Relaxed surfaces of NiFe2O4 (P4122)

Miller indices refer to the conventional cell with roughly a = 5.9 Å, c = 8.3 Å. A slab's termination, or an adsorbate's site, needn't be the most stable one. Unless it was free, the lattice is the bulk crystal's, which may come from another functional.

A (001) slab with CO added as an adsorbate (1 C, 16 Fe, 8 Ni and 33 O atoms, net moment 16 μB), relaxed in r2SCAN+U with the first 15 atoms held:
58
Lattice="8.3567 0 0 0 8.3567 0 0 0 22.4968" pbc="T T F"
O 1.104 3.285 6.742
O 2.968 5.426 6.713
O 0.951 7.22 6.737
O 5.038 7.486 6.694
Fe 2.731 7.679 6.676
O 7.182 0.983 6.784
O 3.182 1.106 6.835
Ni 3.077 3.206 6.84
Fe 5.292 1.154 6.915
O 4.996 2.998 6.864
Fe 0.981 5.167 6.906
O 7.424 5.414 6.926
Ni 7.231 7.376 6.864
Fe 0.003 2.101 7.705
Fe 4.381 6.088 7.774
O 3.073 7.398 8.712
Fe 7.271 5.22 8.848
O 1.094 1.024 8.871
Fe 3.074 1.143 8.929
O 5.122 1.076 8.888
O 3.139 3.104 8.874
Ni 5.205 3.116 8.896
O 7.296 3.171 8.948
O 0.944 5.283 8.878
O 7.295 7.243 8.903
Ni 0.97 7.339 8.877
O 5.322 5.119 9.01
Fe 2.071 4.204 9.928
Fe 6.251 0.012 9.958
O 3.111 0.989 10.907
Fe 7.254 3.034 10.926
O 1.113 7.382 10.905
Ni 1.025 1.058 10.962
O 0.949 3.108 10.962
Ni 5.164 5.204 11.02
O 3.134 5.313 10.975
Fe 3.065 7.315 11.05
O 5.108 7.269 10.975
O 7.326 1.082 11.064
O 5.282 3.148 11.051
O 7.26 5.111 11.064
Fe 0.087 6.318 12.041
Fe 4.155 2.054 12.144
Fe 1.107 3.09 12.93
Fe 5.175 7.392 12.941
O 0.981 1.297 12.996
Ni 3.059 5.212 13.013
O 3.238 7.192 12.951
O 5.279 0.926 13.12
O 7.55 3.034 13.073
O 2.943 3.21 13.072
O 0.991 5.008 13.126
O 5.071 5.401 13.149
O 7.169 7.204 13.111
Ni 7.323 0.965 13.154
Fe 6.814 4.766 13.311
C 7.557 0.736 15.15
O 7.85 0.467 16.203

A (001) slab with CO added as an adsorbate (1 C, 16 Fe, 8 Ni and 33 O atoms, net moment 14 μB), relaxed in r2SCAN+U with the first 15 atoms held:
58
Lattice="8.3567 0 0 0 8.3567 0 0 0 22.4968" pbc="T T F"
O 1.104 3.285 6.742
O 2.968 5.426 6.713
O 0.951 7.22 6.737
O 5.038 7.486 6.694
Fe 2.731 7.679 6.676
O 7.182 0.983 6.784
O 3.182 1.106 6.835
Ni 3.077 3.206 6.84
Fe 5.292 1.154 6.915
O 4.996 2.998 6.864
Fe 0.981 5.167 6.906
O 7.424 5.414 6.926
Ni 7.231 7.376 6.864
Fe 0.003 2.101 7.705
Fe 4.381 6.088 7.774
O 3.073 7.398 8.711
Fe 7.272 5.225 8.843
O 1.095 1.024 8.876
Fe 3.069 1.14 8.943
O 5.111 1.076 8.886
O 3.137 3.104 8.877
Ni 5.202 3.121 8.891
O 7.299 3.187 8.931
O 0.945 5.279 8.88
O 7.295 7.238 8.902
Ni 0.973 7.336 8.88
O 5.323 5.127 9.017
Fe 2.075 4.205 9.935
Fe 6.231 8.353 9.945
O 3.106 0.985 10.935
Fe 7.259 3.043 10.899
O 1.111 7.363 10.905
Ni 1.007 1.035 10.977
O 7.316 1.098 11.004
O 0.962 3.096 10.973
O 5.286 3.156 11.02
Ni 5.17 5.206 11.031
O 3.135 5.305 11.001
O 5.1 7.267 10.986
O 7.259 5.115 11.109
Fe 3.059 7.311 11.079
Fe 4.194 2.073 12.141
Fe 0.081 6.354 12.09
Fe 1.146 3.085 12.912
O 0.813 1.141 12.998
O 7.469 2.921 13.024
Ni 3.058 5.192 13.035
O 3.245 7.18 12.976
Fe 5.18 7.382 12.951
O 5.341 0.933 13.129
Ni 7.296 0.993 13.1
O 3.026 3.18 13.094
O 7.18 7.36 13.09
O 0.909 5.042 13.18
O 5.128 5.4 13.175
Fe 6.819 4.666 13.318
C 7.56 0.787 15.201
O 7.928 0.454 16.211

A (001) slab with CO added as an adsorbate (1 C, 16 Fe, 8 Ni and 33 O atoms, net moment 16 μB), relaxed in r2SCAN+U with the first 15 atoms held:
58
Lattice="8.3567 0 0 0 8.3567 0 0 0 22.4968" pbc="T T F"
O 1.104 3.285 6.742
O 2.968 5.426 6.713
O 0.951 7.22 6.737
O 5.038 7.486 6.694
Fe 2.731 7.679 6.676
O 7.182 0.983 6.784
O 3.182 1.106 6.835
Ni 3.077 3.206 6.84
Fe 5.292 1.154 6.915
O 4.996 2.998 6.864
Fe 0.981 5.167 6.906
O 7.424 5.414 6.926
Ni 7.231 7.376 6.864
Fe 0.003 2.101 7.705
Fe 4.381 6.088 7.774
O 3.073 7.396 8.722
Fe 7.272 5.222 8.846
O 1.097 1.02 8.877
Fe 3.071 1.137 8.935
O 5.111 1.076 8.886
O 3.135 3.098 8.879
Ni 5.203 3.117 8.895
O 7.293 3.171 8.94
O 0.96 5.281 8.875
Ni 0.973 7.335 8.889
O 7.3 7.252 8.892
O 5.314 5.119 9.012
Fe 6.246 0.011 9.938
Fe 2.077 4.204 9.934
O 3.105 0.974 10.928
Fe 7.245 3.094 10.927
O 1.106 7.364 10.936
Ni 1.019 1.054 10.965
O 7.329 1.112 11.004
O 0.949 3.11 10.973
O 5.273 3.143 11.047
O 7.282 5.135 10.957
Ni 5.2 5.197 11.034
O 3.153 5.301 10.991
O 5.119 7.268 10.981
Fe 3.064 7.299 11.069
Fe 0.037 6.279 12.033
Fe 4.157 2.051 12.148
Fe 1.077 3.097 12.936
Fe 5.205 7.372 12.939
Ni 7.289 0.976 13.011
O 0.897 1.309 13.02
Ni 3.085 5.181 13.018
O 3.283 7.149 12.975
O 5.3 0.92 13.128
O 7.495 3.085 13.05
O 2.926 3.189 13.081
O 0.983 5.009 13.145
O 5.149 5.35 13.147
O 7.187 7.255 13.116
Fe 6.803 4.727 13.757
C 7.37 5.31 15.609
O 7.723 5.728 16.595

A (001) slab (16 Fe, 8 Ni and 32 O atoms, net moment 16 μB), relaxed in r2SCAN+U with the first 15 atoms held:
56
Lattice="8.3567 0 0 0 8.3567 0 0 0 22.4968" pbc="T T F"
O 1.104 3.285 6.742
O 2.968 5.426 6.713
O 0.951 7.22 6.737
O 5.038 7.486 6.694
Fe 2.731 7.679 6.676
O 7.182 0.983 6.784
O 3.182 1.106 6.835
Ni 3.077 3.206 6.84
Fe 5.292 1.154 6.915
O 4.996 2.998 6.864
Fe 0.981 5.167 6.906
O 7.424 5.414 6.926
Ni 7.231 7.376 6.864
Fe 0.003 2.101 7.705
Fe 4.381 6.088 7.774
O 3.074 7.397 8.71
Fe 7.272 5.223 8.844
O 1.097 1.022 8.867
Fe 3.073 1.141 8.932
O 5.115 1.078 8.885
O 3.137 3.105 8.878
Ni 5.202 3.119 8.897
O 7.295 3.18 8.94
O 0.944 5.28 8.88
O 7.296 7.239 8.899
Ni 0.972 7.336 8.883
O 5.322 5.123 9.015
Fe 6.236 0 9.943
Fe 2.071 4.205 9.937
O 3.114 0.986 10.915
Fe 7.26 3.052 10.912
O 1.111 7.373 10.914
Ni 1.029 1.054 10.955
O 7.332 1.092 10.997
O 0.948 3.105 10.968
Ni 5.165 5.209 11.028
O 3.136 5.311 10.988
O 5.107 7.272 10.989
O 5.286 3.15 11.054
O 7.259 5.116 11.083
Fe 3.063 7.314 11.07
Fe 0.082 6.327 12.075
Fe 4.162 2.054 12.151
Fe 1.1 3.066 12.944
Ni 7.309 0.954 13.019
O 0.939 1.268 12.995
Ni 3.055 5.202 13.026
O 3.243 7.185 12.967
Fe 5.18 7.392 12.963
O 5.303 0.931 13.127
O 7.537 2.997 13.076
O 2.942 3.197 13.076
O 0.978 4.995 13.14
O 7.175 7.273 13.105
O 5.082 5.404 13.161
Fe 6.801 4.721 13.321

A (001) slab with H2O added as an adsorbate (16 Fe, 2 H, 8 Ni and 33 O atoms, net moment 16 μB), relaxed in r2SCAN+U with the first 15 atoms held:
59
Lattice="8.3567 0 0 0 8.3567 0 0 0 22.4968" pbc="T T F"
O 1.104 3.285 6.742
O 2.968 5.426 6.713
O 0.951 7.22 6.737
O 5.038 7.486 6.694
Fe 2.731 7.679 6.676
O 7.182 0.983 6.784
O 3.182 1.106 6.835
Ni 3.077 3.206 6.84
Fe 5.292 1.154 6.915
O 4.996 2.998 6.864
Fe 0.981 5.167 6.906
O 7.424 5.414 6.926
Ni 7.231 7.376 6.864
Fe 0.003 2.101 7.705
Fe 4.381 6.088 7.774
O 3.071 7.398 8.712
Fe 7.278 5.226 8.85
O 1.092 1.014 8.881
Fe 3.067 1.127 8.918
O 5.11 1.074 8.887
O 3.136 3.095 8.885
Ni 5.206 3.117 8.888
O 7.297 3.176 8.935
O 0.964 5.283 8.874
Ni 0.975 7.328 8.913
O 7.3 7.253 8.894
O 5.319 5.121 9.008
Fe 6.248 0.01 9.941
Fe 2.087 4.22 9.936
O 3.1 0.967 10.916
Fe 7.271 3.115 10.927
Ni 1.013 1.045 10.963
O 7.318 1.124 10.999
O 0.965 3.112 10.968
O 5.271 3.14 11.034
O 7.279 5.138 10.958
Ni 5.213 5.201 11.022
O 3.178 5.316 10.984
O 1.094 7.337 10.983
O 5.13 7.29 11.024
Fe 3.049 7.304 11.129
Fe 4.096 2.093 12.078
Fe 8.354 6.24 12.117
Fe 1.071 3.135 12.941
Ni 7.372 0.979 12.998
O 0.96 1.324 13.001
O 7.49 3.052 13.016
Ni 3.081 5.203 13.014
O 3.333 7.178 13.014
Fe 5.275 7.24 12.973
O 2.95 3.191 13.089
O 1.082 5.017 13.093
O 5.126 5.297 13.143
O 7.192 7.359 13.085
O 5.277 0.958 13.233
Fe 5.973 3.819 13.915
H 5.204 1.395 14.148
O 5.469 2.555 15.232
H 4.728 2.723 15.82

A (001) slab with H2O added as an adsorbate (16 Fe, 2 H, 8 Ni and 33 O atoms, net moment 16 μB), relaxed in r2SCAN+U with the first 15 atoms held:
59
Lattice="8.3567 0 0 0 8.3567 0 0 0 22.4968" pbc="T T F"
O 1.104 3.285 6.742
O 2.968 5.426 6.713
O 0.951 7.22 6.737
O 5.038 7.486 6.694
Fe 2.731 7.679 6.676
O 7.182 0.983 6.784
O 3.182 1.106 6.835
Ni 3.077 3.206 6.84
Fe 5.292 1.154 6.915
O 4.996 2.998 6.864
Fe 0.981 5.167 6.906
O 7.424 5.414 6.926
Ni 7.231 7.376 6.864
Fe 0.003 2.101 7.705
Fe 4.381 6.088 7.774
O 3.069 7.397 8.716
O 1.092 1.016 8.879
Fe 3.066 1.133 8.918
O 5.11 1.08 8.887
O 3.137 3.099 8.883
Ni 5.205 3.121 8.891
O 7.298 3.177 8.937
Fe 7.277 5.231 8.85
O 0.962 5.28 8.875
Ni 0.972 7.329 8.908
O 7.299 7.253 8.893
O 5.32 5.122 9.01
Fe 6.248 0.013 9.938
Fe 2.084 4.216 9.938
O 3.096 0.969 10.911
Fe 7.273 3.109 10.916
Ni 1.015 1.039 10.966
O 7.324 1.129 10.991
O 0.969 3.109 10.983
O 7.277 5.129 10.973
Ni 5.209 5.215 11.026
O 3.175 5.308 10.984
O 1.085 7.333 10.97
O 5.121 7.287 11
O 5.28 3.15 11.053
Fe 3.044 7.302 11.096
Fe 4.138 2.044 12.091
Fe 0 6.245 12.116
Fe 1.094 3.119 12.945
Ni 7.341 0.974 12.991
O 0.946 1.305 13.006
Ni 3.074 5.222 13.01
O 3.303 7.198 12.988
Fe 5.245 7.355 12.956
O 7.501 3.026 13.062
O 2.983 3.177 13.137
O 1.087 5.012 13.095
O 7.182 7.359 13.074
O 5.289 0.956 13.192
O 5.091 5.376 13.153
Fe 6.054 3.951 13.832
H 5.121 1.839 14.5
H 4.085 2.891 14.922
O 5.025 2.682 15.067
